Relaxed point defects in SbGeSe3 (P-31m)

Each is one defect in a periodic cell, named by the atoms that it adds and removes. Nearby atoms may have rearranged, and its site needn't be the most stable one. Unless it was free, the lattice is the bulk crystal's, which may come from another functional.

One Ge vacancy (Ge9Sb10Se30, charge -2), relaxed in r2SCAN+rVV10:
49
Lattice="-3.3855 5.8638 6.7839 -3.3855 -5.8638 6.7839 13.5418 0 6.7839" pbc="T T T"
Ge -0.004 -0.001 0.007
Se 2.063 -0.003 1.569
Se -2.187 0.003 4.7
Se 1.182 -1.977 4.828
Se 4.518 -0.003 4.793
Se 1.17 1.967 4.813
Se -2.375 -4.017 5.21
Se -2.373 4.018 5.223
Ge 0.012 -0.003 5.492
Ge 6.79 -0.006 5.532
Sb 3.335 -1.987 6.738
Sb 3.341 1.982 6.73
Sb -0.081 -3.93 6.75
Sb -3.39 -1.952 6.794
Sb -3.378 1.951 6.775
Sb -0.083 3.923 6.753
Ge -0.033 0.002 7.91
Ge 6.785 0.002 7.938
Se 5.626 1.979 8.643
Se 2.246 -3.863 8.689
Se -1.153 -1.974 8.687
Se 5.634 -1.963 8.672
Se 2.208 0.001 8.699
Se 9.023 0.001 8.747
Se -1.159 1.99 8.661
Se 2.243 3.891 8.719
Se 4.529 -3.89 11.636
Se -2.252 -0.003 11.605
Se 1.145 -1.979 11.707
Se 7.93 -1.991 11.694
Se 4.564 0.001 11.654
Se 1.138 1.964 11.681
Se 7.924 1.973 11.666
Se 4.528 3.865 11.662
Ge -0.013 -0.001 12.413
Ge 6.805 -0.003 12.443
Sb 6.855 -3.927 13.602
Sb 3.429 -1.984 13.618
Sb 3.437 1.984 13.62
Sb 6.854 3.933 13.596
Ge -0.019 0.006 14.819
Ge 6.758 0.003 14.86
Se 9.145 -4.019 15.137
Se 9.146 4.014 15.148
Se 5.603 -1.972 15.537
Se 5.588 1.975 15.526
Se 2.254 0.004 15.558
Se 8.957 -0.006 15.654
Se 4.707 -0.001 18.782

One Ge vacancy (Ge9Sb10Se30, charge -4), loosely relaxed in r2SCAN+rVV10:
49
Lattice="-3.3855 5.8638 6.7839 -3.3855 -5.8638 6.7839 13.5418 0 6.7839" pbc="T T T"
Se 2.289 0.001 1.635
Se -2.13 -0.004 4.624
Se 4.566 -0.003 4.741
Se 1.265 -1.952 4.771
Se 1.256 1.936 4.761
Se -2.304 -3.854 5.124
Se -2.296 3.859 5.124
Ge 0.038 -0.008 5.433
Ge 6.8 -0.005 5.547
Sb -0.15 -3.953 6.724
Sb 3.322 -2 6.661
Sb 3.334 1.987 6.653
Sb -0.138 3.947 6.721
Ge 13.536 -0.002 6.789
Sb -3.371 1.97 6.768
Ge -0.036 0.001 7.859
Ge 6.825 -0.001 7.956
Se 2.299 -3.825 8.642
Se -1.156 1.985 8.64
Se -1.159 -1.966 8.67
Se 5.661 -1.949 8.703
Se 2.199 -0.003 8.662
Se 5.654 1.963 8.669
Se 2.3 3.849 8.668
Se 9.065 -0.002 8.769
Se -2.294 0 11.582
Se 1.11 1.948 11.649
Se 4.475 -3.848 11.687
Se 1.116 -1.964 11.68
Se 7.925 -1.988 11.715
Se 4.574 0.002 11.691
Se 7.928 1.966 11.684
Se 4.475 3.826 11.712
Ge -0.053 0 12.395
Ge 6.807 -0.002 12.495
Sb 6.912 -3.953 13.632
Sb 10.143 -1.968 13.584
Sb 6.926 3.956 13.626
Sb 3.436 -1.987 13.697
Sb 3.448 1.995 13.695
Ge -0.029 0.005 14.803
Ge 6.734 0.007 14.922
Se 9.07 -3.859 15.231
Se 9.075 3.85 15.234
Se 5.516 -1.939 15.59
Se 2.204 0.004 15.613
Se 5.509 1.953 15.581
Se 8.901 0.003 15.729
Se 4.478 -0.002 18.712

One Ge vacancy (Ge9Sb10Se30, charge -3, atomic moments summing to 0.7 μB), relaxed in r2SCAN+rVV10:
49
Lattice="-3.3855 5.8638 6.7839 -3.3855 -5.8638 6.7839 13.5418 0 6.7839" pbc="T T T"
Ge 0.007 0 0.006
Se 2.197 0 1.602
Se -2.151 -0.001 4.648
Se 1.231 -1.964 4.787
Se 4.551 -0.002 4.752
Se 1.222 1.952 4.774
Se -2.345 -3.926 5.16
Se -2.342 3.932 5.166
Ge 0.029 -0.006 5.452
Ge 6.795 -0.006 5.553
Sb -0.118 -3.942 6.733
Sb 3.328 -1.991 6.677
Sb 3.339 1.984 6.668
Sb -0.109 3.936 6.729
Sb -3.37 1.96 6.767
Ge -0.03 0.001 7.873
Ge 6.794 -0.001 7.962
Se 2.271 -3.845 8.65
Se -1.151 1.987 8.642
Se -1.151 -1.97 8.672
Se 5.642 -1.958 8.702
Se 2.205 -0.002 8.667
Se 5.635 1.973 8.669
Se 2.269 3.87 8.677
Se 9.039 0 8.764
Se -2.268 0 11.589
Se 4.501 -3.869 11.675
Se 1.137 -1.973 11.684
Se 7.924 -1.987 11.712
Se 4.565 0.002 11.685
Se 1.13 1.957 11.653
Se 7.925 1.968 11.681
Se 4.5 3.845 11.7
Ge -0.023 0 12.391
Ge 6.8 -0.001 12.478
Sb 6.875 -3.934 13.624
Sb 10.145 -1.962 13.586
Sb 6.879 3.937 13.618
Sb 3.434 -1.986 13.683
Sb 3.445 1.992 13.677
Ge -0.022 0.005 14.799
Ge 6.743 0.005 14.9
Se 9.111 -3.937 15.185
Se 9.113 3.93 15.187
Se 5.55 -1.952 15.579
Se 2.223 0.004 15.599
Se 5.54 1.961 15.568
Se 8.923 -0.002 15.707
Se 4.579 -0.002 18.763

One Sb vacancy (Ge10Sb9Se30, charge -3), relaxed in r2SCAN+rVV10:
49
Lattice="-3.3855 5.8638 6.7839 -3.3855 -5.8638 6.7839 13.5418 0 6.7839" pbc="T T T"
Ge -0.094 0.011 1.202
Se 2.172 -0.004 1.952
Se 4.528 0.007 4.837
Se 1.077 -2.008 4.936
Se -2.279 -0.051 4.904
Se 1.136 1.963 4.901
Se -2.175 3.877 4.86
Se -2.285 -3.812 5.015
Ge -0.065 -0.01 5.607
Ge 6.793 0.018 5.567
Sb -0.07 3.926 6.687
Sb -0.276 -3.805 6.809
Sb 3.315 -1.999 6.828
Sb 3.38 1.971 6.778
Ge -0.048 -0.06 8.001
Ge 6.799 -0.011 7.969
Se -1.172 1.954 8.643
Se 5.645 1.985 8.642
Se 2.265 -3.849 8.695
Se -1.178 -1.988 8.702
Se 5.602 -1.974 8.66
Se 2.243 0.015 8.713
Se 2.249 3.908 8.695
Se 9.004 -0.036 8.792
Se 4.517 -3.876 11.631
Se -2.233 -0.049 11.562
Se 4.523 0.004 11.619
Se 1.177 -1.984 11.708
Se 7.957 -2.01 11.676
Se 7.928 1.936 11.663
Se 1.123 1.974 11.678
Se 4.536 3.883 11.684
Ge 6.811 -0.073 12.332
Ge -0.025 -0.012 12.377
Sb 7.059 -3.797 13.549
Sb 3.45 -1.998 13.522
Sb 10.151 1.704 13.547
Sb 3.396 1.977 13.56
Sb 6.828 3.934 13.67
Ge 6.831 0.003 14.725
Ge -0.013 0.03 14.78
Se 9.066 -3.804 15.35
Se 5.702 -1.984 15.442
Se 9.052 -0.026 15.401
Se 5.631 1.981 15.425
Se 2.254 0.009 15.505
Se 8.961 3.87 15.496
Se 4.608 -0.004 18.405
Ge 6.869 0.01 19.163

One Se vacancy (Ge10Sb10Se29, charge -2), relaxed in r2SCAN+rVV10:
49
Lattice="-3.3855 5.8638 6.7839 -3.3855 -5.8638 6.7839 13.5418 0 6.7839" pbc="T T T"
Ge 0.32 0.023 1.726
Se -2.175 -0.001 4.72
Se 4.483 -0.01 4.749
Se 1.234 -1.968 4.766
Se 1.209 1.957 4.807
Se -2.239 -3.94 4.97
Se -2.227 3.944 5.005
Ge 0.059 -0.015 5.473
Ge 6.743 -0.008 5.537
Sb 3.279 -1.979 6.638
Sb 3.273 1.959 6.649
Sb -0.072 -4.262 6.784
Sb -3.339 -1.964 6.798
Sb -3.314 1.974 6.785
Sb -0.075 4.281 6.822
Ge -0.056 -0.012 7.882
Ge 6.757 0.001 7.942
Se 2.202 -3.899 8.617
Se -1.172 -2.012 8.646
Se 2.207 -0.012 8.622
Se -1.169 1.996 8.628
Se 5.631 1.987 8.636
Se 5.632 -1.975 8.654
Se 9.017 0 8.707
Se 2.208 3.907 8.654
Se 4.48 -3.892 11.624
Se 1.132 -1.99 11.64
Se -2.24 -0.021 11.61
Se 4.546 -0.003 11.599
Se 1.126 1.952 11.611
Se 7.925 1.979 11.637
Se 7.923 -1.998 11.665
Se 4.485 3.864 11.656
Ge 0.038 -0.013 12.399
Ge 6.793 -0.002 12.359
Sb 6.818 -3.901 13.578
Sb 3.395 -1.998 13.598
Sb 3.412 1.987 13.585
Sb 6.828 3.908 13.581
Ge -0.001 -0.001 14.807
Ge 6.754 0.002 14.767
Se 8.963 -3.807 15.342
Se 8.98 3.837 15.356
Se 5.585 -1.956 15.489
Se 8.984 0.004 15.534
Se 5.575 1.966 15.468
Se 2.246 -0.002 15.562
Se 4.583 0 18.636
Ge 6.84 0.01 19.591

One Se vacancy (Ge10Sb10Se29, charge -4), loosely relaxed in r2SCAN+rVV10:
49
Lattice="-3.3855 5.8638 6.7839 -3.3855 -5.8638 6.7839 13.5418 0 6.7839" pbc="T T T"
Ge 0.344 0.028 1.78
Se 4.475 -0.003 4.686
Se -2.307 -3.939 4.965
Se 1.171 -1.854 4.954
Se -2.168 0.01 5.028
Se 1.139 1.862 4.992
Se -2.288 3.951 5.004
Ge 6.725 -0.006 5.483
Ge 0.012 -0.007 6.058
Sb 3.265 -1.959 6.583
Sb 3.259 1.946 6.603
Sb -0.097 -4.258 6.713
Sb -0.102 4.262 6.76
Sb -3.307 -2.056 6.897
Sb -3.293 2.049 6.89
Ge 6.765 0.003 7.899
Se 2.204 -3.919 8.533
Se 2.45 0.014 8.451
Se -1.22 -2.638 8.571
Se 5.704 -1.993 8.614
Ge -0.104 -0.004 8.584
Se 5.697 2.011 8.58
Se -1.201 2.532 8.575
Se 2.211 3.93 8.589
Se 9.016 0.006 8.704
Se -2.143 -0.077 11.324
Se 4.472 -3.908 11.543
Se 1.26 -1.951 11.493
Se 4.611 0.001 11.529
Se 1.227 1.932 11.49
Se 7.932 1.989 11.647
Se 4.483 3.878 11.593
Se 7.933 -2.003 11.677
Ge 0.039 -0.021 12.191
Ge 6.837 0.001 12.363
Sb 3.376 -1.998 13.451
Sb 3.397 1.994 13.468
Sb 6.799 -3.885 13.601
Sb 6.82 3.908 13.614
Ge -0.024 -0.004 14.612
Ge 6.782 0.005 14.777
Se 8.857 -3.88 15.39
Se 2.213 -0.007 15.417
Se 8.885 3.908 15.415
Se 5.583 -1.928 15.486
Se 5.57 1.95 15.461
Se 9 0.008 15.597
Se 4.533 0.005 18.641
Ge 6.797 0.011 19.631

One Se vacancy (Ge10Sb10Se29, charge -1, atomic moments summing to 0.6 μB), relaxed in r2SCAN+rVV10:
49
Lattice="-3.3855 5.8638 6.7839 -3.3855 -5.8638 6.7839 13.5418 0 6.7839" pbc="T T T"
Ge 0.358 0.018 1.677
Se -2.208 0.003 4.723
Se 4.445 -0.013 4.779
Se -2.243 -3.906 4.922
Se 1.146 -2.004 4.884
Se 1.115 2.031 4.935
Se -2.234 3.908 4.945
Ge 6.727 -0.009 5.518
Ge -0.017 -0.004 5.557
Sb -0.052 -4.099 6.715
Sb -3.364 1.97 6.746
Sb -0.055 4.103 6.732
Sb 3.343 -1.984 6.754
Sb 3.346 1.974 6.768
Ge 6.754 -0.001 7.921
Ge -0.05 -0.011 7.957
Se 2.195 -3.895 8.616
Se -1.146 -2.056 8.619
Se -1.147 2.039 8.597
Se 5.628 1.988 8.642
Se 2.204 3.891 8.641
Se 5.626 -1.979 8.656
Se 2.199 -0.009 8.714
Se 9.007 0.001 8.699
Se 4.479 -3.899 11.619
Se -2.215 -0.021 11.552
Se 4.549 -0.004 11.611
Se 1.124 1.978 11.639
Se 7.924 1.98 11.632
Se 4.481 3.867 11.647
Se 1.132 -2.013 11.674
Se 7.927 -2.001 11.657
Ge 0.036 -0.011 12.371
Ge 6.799 -0.005 12.369
Sb 10.161 -1.968 13.547
Sb 6.825 -3.919 13.567
Sb 3.41 -1.981 13.584
Sb 3.423 1.973 13.568
Sb 6.833 3.924 13.571
Ge -0.007 -0.003 14.773
Ge 6.761 0.003 14.773
Se 8.988 -3.839 15.327
Se 8.998 3.867 15.341
Se 5.603 -1.968 15.474
Se 9.001 0.007 15.522
Se 5.588 1.975 15.454
Se 2.23 -0.003 15.556
Se 4.623 -0.003 18.608
Ge 6.879 0.007 19.542

One Se vacancy (Ge10Sb10Se29, charge -3, atomic moments summing to 0.6 μB), relaxed in r2SCAN+rVV10:
49
Lattice="-3.3855 5.8638 6.7839 -3.3855 -5.8638 6.7839 13.5418 0 6.7839" pbc="T T T"
Ge 0.319 0.017 1.73
Se 4.426 -0.001 4.716
Se -2.291 -3.917 4.927
Se -2.28 3.919 4.956
Se 1.075 -1.878 5.059
Se -2.201 0.009 5.05
Se 1.056 1.908 5.093
Ge 6.709 -0.006 5.473
Ge -0.066 0.006 6.16
Sb -0.061 -4.165 6.674
Sb 3.314 -1.96 6.662
Sb 3.313 1.954 6.684
Sb -0.07 4.169 6.711
Sb -3.334 -2.052 6.872
Sb -3.325 2.043 6.861
Ge 6.759 0.002 7.888
Se 2.204 -3.916 8.531
Se -1.2 -2.605 8.542
Se 2.471 0.015 8.494
Se -1.187 2.518 8.539
Se 5.687 -1.996 8.603
Se 5.686 2.013 8.575
Se 2.205 3.926 8.577
Ge -0.096 -0.004 8.686
Se 9.001 0.006 8.705
Se -2.124 -0.08 11.315
Se 4.467 -3.916 11.535
Se 1.26 -1.965 11.501
Se 4.608 -0.001 11.53
Se 1.223 1.946 11.498
Se 7.932 1.993 11.637
Se 4.47 3.887 11.574
Se 7.932 -2.012 11.662
Ge 0.058 -0.023 12.185
Ge 6.84 -0.002 12.347
Sb 3.396 -1.99 13.439
Sb 3.411 1.99 13.45
Sb 6.808 -3.901 13.593
Sb 6.819 3.918 13.602
Ge -0.007 -0.004 14.604
Ge 6.789 0.003 14.757
Se 8.864 -3.903 15.397
Se 2.219 -0.005 15.425
Se 5.584 1.956 15.436
Se 8.879 3.925 15.415
Se 5.599 -1.941 15.457
Se 9.013 0.006 15.576
Se 4.592 0.001 18.627
Ge 6.842 0.007 19.579

One interstitial Ge atom (Ge11Sb10Se30, charge +2), relaxed in r2SCAN+rVV10:
51
Lattice="-3.3855 5.8638 6.7839 -3.3855 -5.8638 6.7839 13.5418 0 6.7839" pbc="T T T"
Ge 0.05 0.074 1.173
Se 2.267 0.053 2.014
Se -2.215 0.045 4.708
Se -2.205 3.92 4.787
Se -2.304 -3.814 4.908
Se 4.526 0.009 4.879
Se 1.158 2.051 4.895
Se 1.215 -1.905 4.97
Ge -0.003 0.077 5.577
Ge 6.791 0.052 5.577
Sb 3.416 2.009 6.791
Sb 0.054 3.95 6.778
Sb 3.487 -1.89 6.896
Sb 0.045 -3.846 7.056
Ge 0.03 0.011 7.989
Ge 6.778 0.06 7.969
Se 9.053 0.002 8.641
Se -1.054 2.069 8.603
Se 5.641 -1.926 8.699
Se 5.648 2.058 8.653
Se 2.23 3.922 8.673
Se 2.24 -3.832 8.758
Se -1.152 -1.921 8.764
Se 2.257 0.044 8.78
Ge -3.369 2.092 10.124
Se 7.946 1.997 11.523
Se 4.549 0.052 11.578
Se 4.54 -3.824 11.654
Se 1.153 -1.965 11.706
Se 7.963 -1.961 11.658
Se -2.201 0.029 11.684
Se 1.177 2.043 11.668
Se 4.54 3.912 11.654
Ge 6.799 0.024 12.316
Ge 0.087 0.062 12.388
Sb 10.163 2.006 13.187
Sb 6.688 3.96 13.437
Sb 6.779 -3.864 13.476
Sb 3.397 1.965 13.544
Sb 3.399 -1.919 13.577
Sb 10.144 -1.921 13.579
Ge 6.716 0.069 14.714
Ge 0.004 0.045 14.786
Se 9.05 -3.799 15.397
Se 5.642 -1.949 15.408
Se 5.629 2.068 15.405
Se 8.981 3.972 15.382
Se 8.983 0.002 15.464
Se 2.252 0.057 15.537
Se 4.541 0.037 18.315
Ge 6.767 0.004 19.114

One interstitial Ge atom (Ge11Sb10Se30, charge -2), loosely relaxed in r2SCAN+rVV10:
51
Lattice="-3.3855 5.8638 6.7839 -3.3855 -5.8638 6.7839 13.5418 0 6.7839" pbc="T T T"
Ge -0.096 0.01 1.277
Se 2.161 -0.06 2.054
Se 4.61 -0.027 4.764
Se -2.343 -3.866 4.872
Se -2.307 3.811 4.978
Se 1.05 -1.927 5.057
Se -2.259 -0.002 5.141
Se 1.077 1.894 5.129
Ge 6.888 0.003 5.491
Ge -0.055 -0.038 6.242
Sb -0.07 -3.935 6.593
Sb 3.43 -1.941 6.743
Sb -0.033 3.918 6.835
Sb -3.413 1.949 6.938
Sb 3.478 1.936 6.953
Ge 6.788 -0.018 7.905
Se 2.309 -3.948 8.41
Se 2.348 3.969 8.523
Se 5.712 -2.032 8.602
Se 2.678 0.011 8.584
Se 5.751 2.023 8.648
Se -1.474 -2.056 8.715
Se 9.013 -0.003 8.721
Ge -0.006 0.036 8.822
Se -1.419 2.111 8.751
Ge 0 -3.773 10.169
Se 4.661 -3.931 11.547
Se 4.584 -0.043 11.54
Ge 0.016 0.059 11.523
Se 1.481 -2.023 11.626
Se 7.887 -1.995 11.637
Se 7.882 1.98 11.63
Se 1.437 2.133 11.592
Se 4.675 3.921 11.57
Se -2.664 -0.04 11.763
Ge 6.793 0.002 12.366
Sb 3.429 1.954 13.407
Sb 3.517 -1.965 13.495
Sb 6.778 -3.93 13.566
Sb 10.043 -1.965 13.598
Sb 6.776 3.862 13.567
Ge 0.06 -0.036 14.102
Ge 6.756 0.011 14.774
Se 2.269 0 15.187
Se 8.878 -3.915 15.537
Se 5.66 -1.966 15.526
Se 5.677 2.008 15.477
Se 8.976 -0.046 15.573
Se 8.895 3.935 15.569
Se 4.546 -0.002 18.409
Ge 6.775 -0.028 19.213

One interstitial Ge atom (Ge11Sb10Se30, charge -4), relaxed in r2SCAN+rVV10:
51
Lattice="-3.3855 5.8638 6.7839 -3.3855 -5.8638 6.7839 13.5418 0 6.7839" pbc="T T T"
Se 2.729 -0.044 1.853
Ge -0.06 0.177 2.023
Se 4.592 -0.13 4.76
Se 1.092 -1.844 4.948
Se -2.161 0.145 4.928
Se 1.229 1.851 4.958
Se -2.328 4.103 5.13
Ge 6.843 -0.119 5.547
Ge -0.03 0.049 6.05
Sb -0.146 -3.781 6.55
Sb 3.436 -1.99 6.595
Sb 3.435 1.874 6.662
Sb 0.051 4.007 6.681
Sb -3.363 2.042 6.872
Ge 6.815 -0.05 7.949
Se -1.675 -2.187 8.2
Se 2.621 -0.039 8.374
Se 2.363 3.781 8.545
Se 5.65 -1.992 8.602
Ge -0.061 -0.06 8.601
Se 5.734 1.966 8.613
Se -1.242 2.278 8.556
Se 2.998 -4.008 8.79
Se 9.021 -0.032 8.814
Ge 0.519 -3.754 9.172
Se 1.214 1.895 11.34
Se -2.131 -0.033 11.445
Se 7.517 -2.048 11.51
Se 4.572 -4.07 11.582
Se 10.697 -3.792 11.562
Se 1.408 -1.976 11.55
Se 4.48 0.041 11.593
Se 4.493 3.754 11.559
Se 7.86 1.949 11.667
Ge 0.115 -0.038 12.11
Ge 6.707 -0.014 12.396
Sb 9.838 -1.914 13.32
Sb 3.412 1.923 13.427
Sb 3.474 -2.049 13.555
Sb 6.771 3.849 13.624
Sb 6.64 -3.917 13.678
Ge 0.177 -0.178 14.539
Ge 6.711 0.007 14.828
Se 8.712 -3.547 15.329
Se 2.396 -0.231 15.383
Se 5.379 1.908 15.426
Se 8.761 3.83 15.41
Se 5.552 -1.912 15.63
Se 8.904 0.144 15.635
Se 4.475 -0.039 18.778
Ge 6.722 0.178 19.77

One interstitial Ge atom (Ge11Sb10Se30, charge +1, atomic moments summing to 0.6 μB), loosely relaxed in r2SCAN+rVV10:
51
Lattice="-3.3855 5.8638 6.7839 -3.3855 -5.8638 6.7839 13.5418 0 6.7839" pbc="T T T"
Ge 0.046 0.067 1.166
Se 2.29 0.06 1.992
Se -2.201 0.054 4.71
Se -2.213 3.899 4.811
Se -2.266 -3.828 4.934
Se 4.525 0.012 4.877
Se 1.174 2.049 4.894
Se 1.253 -1.895 4.964
Ge 0.01 0.072 5.575
Ge 6.791 0.054 5.569
Sb -3.385 -1.921 6.794
Sb 3.409 2.009 6.798
Sb 0.058 3.94 6.777
Sb 3.489 -1.891 6.876
Sb 0.053 -3.862 7.05
Ge 0.043 0.014 7.988
Ge 6.787 0.064 7.961
Se 9.054 0.013 8.645
Se -1.057 2.065 8.596
Se 5.642 -1.906 8.702
Se 5.642 2.052 8.654
Se 2.229 3.925 8.676
Se 2.258 -3.834 8.758
Se -1.126 -1.928 8.768
Se 2.279 0.041 8.775
Ge -3.391 2.102 10.151
Se 7.939 1.992 11.528
Se 4.538 -3.82 11.648
Se 4.537 0.048 11.58
Se 4.515 3.914 11.633
Se 1.157 -1.955 11.705
Se 7.984 -1.962 11.672
Se -2.182 0.037 11.665
Se 1.194 2.043 11.651
Ge 6.792 0.021 12.321
Ge 0.089 0.072 12.382
Sb 10.151 2.008 13.224
Sb 6.691 3.96 13.429
Sb 6.772 -3.865 13.486
Sb 3.392 1.968 13.549
Sb 3.399 -1.909 13.574
Ge 6.706 0.066 14.723
Ge 0.007 0.046 14.78
Se 9.051 -3.782 15.377
Se 5.616 -1.95 15.411
Se 5.595 2.053 15.407
Se 8.959 3.959 15.372
Se 8.978 0.03 15.468
Se 2.249 0.054 15.535
Se 4.472 0.013 18.348
Ge 6.739 -0.004 19.099

One interstitial Ge atom (Ge11Sb10Se30, charge -1, atomic moments summing to 0.7 μB), relaxed in r2SCAN+rVV10:
51
Lattice="-3.3855 5.8638 6.7839 -3.3855 -5.8638 6.7839 13.5418 0 6.7839" pbc="T T T"
Ge -0.098 0.012 1.262
Se 2.163 -0.072 2.028
Se -2.318 -3.882 4.848
Se 4.607 -0.044 4.788
Se -2.285 3.829 4.96
Se 1.056 -1.92 5.054
Se -2.233 0.005 5.124
Se 1.074 1.883 5.13
Ge 6.89 0.007 5.506
Ge -0.054 -0.043 6.236
Sb -0.048 -3.936 6.567
Sb 3.417 -1.944 6.758
Sb -0.018 3.92 6.817
Sb -3.4 1.961 6.915
Sb 3.459 1.934 6.98
Ge 6.791 -0.012 7.92
Se 2.313 -3.963 8.408
Se 2.34 3.973 8.521
Se 5.687 -2.012 8.618
Se -1.431 -2.072 8.724
Se 2.572 0.017 8.653
Se 9.018 0.004 8.732
Se 5.723 2.008 8.676
Ge -0.04 0.037 8.825
Se -1.361 2.133 8.771
Ge 0 -3.826 10.169
Ge 0.054 0.047 11.515
Se 4.644 -3.913 11.562
Se 1.446 -2.049 11.612
Se 7.903 -1.988 11.648
Se 4.571 -0.041 11.573
Se 1.382 2.146 11.573
Se 4.653 3.912 11.579
Se -2.557 -0.033 11.692
Se 7.905 1.984 11.655
Ge 6.797 0.007 12.369
Sb 3.418 1.965 13.429
Sb 3.506 -1.962 13.528
Sb 6.78 -3.937 13.566
Sb 10.049 -1.965 13.569
Sb 6.774 3.872 13.569
Ge 0.06 -0.041 14.104
Ge 6.752 0.014 14.771
Se 2.244 0.009 15.206
Se 8.9 -3.901 15.529
Se 5.64 -1.964 15.507
Se 8.986 -0.041 15.546
Se 5.651 2.008 15.459
Se 8.912 3.923 15.556
Se 4.54 -0.001 18.401
Ge 6.772 -0.025 19.2

One interstitial Ge atom (Ge11Sb10Se30, charge -3, atomic moments summing to 0.7 μB), loosely relaxed in r2SCAN+rVV10:
51
Lattice="-3.3855 5.8638 6.7839 -3.3855 -5.8638 6.7839 13.5418 0 6.7839" pbc="T T T"
Se 2.584 0.015 1.641
Ge -0.128 -0.026 2.207
Se 4.669 -0.071 4.649
Se 1.158 -1.848 4.872
Se -2.165 -0.004 4.983
Se 1.206 1.835 4.959
Se -2.483 -3.986 5.093
Se -2.421 3.932 5.187
Ge 6.953 0.016 5.371
Ge -0.007 -0.032 6.059
Sb -0.092 -3.946 6.497
Sb 3.407 -1.943 6.573
Sb 0.012 3.927 6.682
Sb 3.482 1.934 6.829
Sb -3.422 1.954 6.918
Ge 6.822 -0.006 7.806
Se 2.399 -3.938 8.278
Se 2.414 3.951 8.384
Se 5.695 -1.983 8.525
Se 2.562 0.036 8.547
Se 5.739 1.995 8.594
Se -1.422 -2.109 8.654
Ge -0.027 0.046 8.651
Se -1.32 2.198 8.713
Se 9.004 -0.011 8.756
Ge 0.171 -3.917 10.018
Se 4.62 -3.897 11.401
Ge 0.026 0.04 11.374
Se 4.628 3.909 11.422
Se 1.474 -2.038 11.549
Se 4.586 -0.025 11.536
Se 1.366 2.146 11.48
Se -2.585 -0.014 11.564
Se 7.859 -2 11.678
Se 7.888 1.97 11.693
Ge 6.776 -0.006 12.443
Sb 3.427 1.988 13.396
Sb 3.528 -1.972 13.457
Sb 10.01 -1.959 13.61
Sb 6.73 3.837 13.616
Sb 6.728 -3.912 13.655
Ge 0.071 -0.041 13.966
Ge 6.677 0.005 14.863
Se 2.245 0.012 15.097
Se 8.723 -3.689 15.432
Se 5.467 1.929 15.541
Se 8.706 3.656 15.463
Se 5.499 -1.92 15.596
Se 8.893 -0.039 15.631
Se 4.535 -0.018 18.778
Ge 6.708 -0.022 19.948

One interstitial Sb atom (Ge10Sb11Se30, charge +1), loosely relaxed in r2SCAN+rVV10:
51
Lattice="-3.3855 5.8638 6.7839 -3.3855 -5.8638 6.7839 13.5418 0 6.7839" pbc="T T T"
Ge -0.108 0.019 1.294
Se 2.162 -0.097 2.023
Ge -0.181 -0.098 4.607
Se -2.229 -3.936 4.791
Se 1.352 -2.218 4.864
Se 4.573 0.015 4.859
Se -2.216 3.849 4.952
Se 1.286 2.115 5.149
Ge 6.822 0.02 5.709
Sb 0.052 -3.954 6.352
Sb 3.452 -1.985 6.684
Sb -3.399 1.943 6.846
Sb -0.001 3.973 6.795
Sb 3.457 1.989 7.106
Ge 0.108 0.094 7.221
Ge 6.713 -0.023 8.115
Se -1.059 -1.869 8.292
Se -1.006 1.952 8.418
Se 2.423 -3.84 8.547
Se 2.241 0.026 8.479
Se 5.61 -2.013 8.786
Se 8.964 -0.001 8.844
Se 2.245 3.919 8.774
Se 5.626 1.961 8.919
Sb -0.037 -3.627 10.123
Se -2.151 -0.035 11.379
Se 1.418 -1.796 11.547
Se 1.266 1.988 11.633
Se 4.573 -3.891 11.78
Se 7.82 -2.044 11.751
Se 4.49 -0.067 11.755
Se 10.82 -0.023 11.821
Se 7.833 2.02 11.762
Se 4.528 3.869 11.805
Ge 0.04 0.037 12.245
Ge 6.761 0.001 12.422
Sb 9.994 -1.958 13.51
Sb 6.761 -3.988 13.707
Sb 3.391 1.96 13.651
Sb 6.749 3.884 13.705
Sb 3.479 -1.978 13.78
Ge 0.064 -0.064 14.682
Ge 6.763 0.008 14.817
Se 9.038 -0.077 15.516
Se 5.621 1.991 15.535
Se 5.6 -1.972 15.57
Se 2.251 -0.02 15.591
Se 8.938 3.915 15.623
Se 8.922 -3.922 15.651
Se 4.54 -0.003 18.478
Ge 6.788 -0.024 19.23

One interstitial Sb atom (Ge10Sb11Se30, charge +3), relaxed in r2SCAN+rVV10:
51
Lattice="-3.3855 5.8638 6.7839 -3.3855 -5.8638 6.7839 13.5418 0 6.7839" pbc="T T T"
Ge -0.1 0.023 1.138
Se 2.158 -0.129 1.925
Se -2.218 -3.931 4.679
Se 1.151 -2.006 4.744
Se -2.264 -0.014 4.725
Se 4.58 -0.074 4.896
Se 0.997 1.999 4.898
Se -2.199 3.853 4.877
Ge -0.049 -0.078 5.536
Ge 6.879 0.009 5.589
Sb -0.029 -3.912 6.267
Sb 3.448 -1.972 6.772
Sb -0.052 3.895 6.801
Sb 3.421 1.96 7.17
Ge 0.05 0.044 7.952
Ge 6.771 -0.014 7.985
Se -1.252 -1.854 8.637
Se -1.116 2.032 8.591
Se 2.416 -3.838 8.658
Se 5.599 -1.992 8.657
Se 9.016 0.006 8.736
Se 2.257 0.013 8.828
Se 5.618 1.964 8.784
Se 2.229 3.881 8.795
Sb -0.001 -3.814 10.108
Se -2.243 0.016 11.453
Se 7.912 -2.003 11.631
Se 7.914 1.99 11.633
Se 4.568 -3.871 11.66
Se 1.217 -1.902 11.749
Se 4.507 -0.057 11.678
Se 1.13 2.018 11.693
Se 4.534 3.836 11.693
Ge 6.78 0.004 12.347
Ge -0.043 0.053 12.366
Sb 10.032 -1.952 13.389
Sb 6.771 -3.968 13.532
Sb 10.131 1.953 13.454
Sb 6.77 3.899 13.545
Sb 3.42 1.953 13.581
Sb 3.502 -1.945 13.701
Ge 6.763 0.011 14.735
Ge 0.037 -0.066 14.783
Se 8.999 -3.838 15.398
Se 9.042 -0.065 15.383
Se 5.637 2.01 15.421
Se 8.995 3.861 15.385
Se 5.632 -1.981 15.472
Se 2.27 -0.021 15.558
Se 4.543 0.002 18.339
Ge 6.786 -0.026 19.092
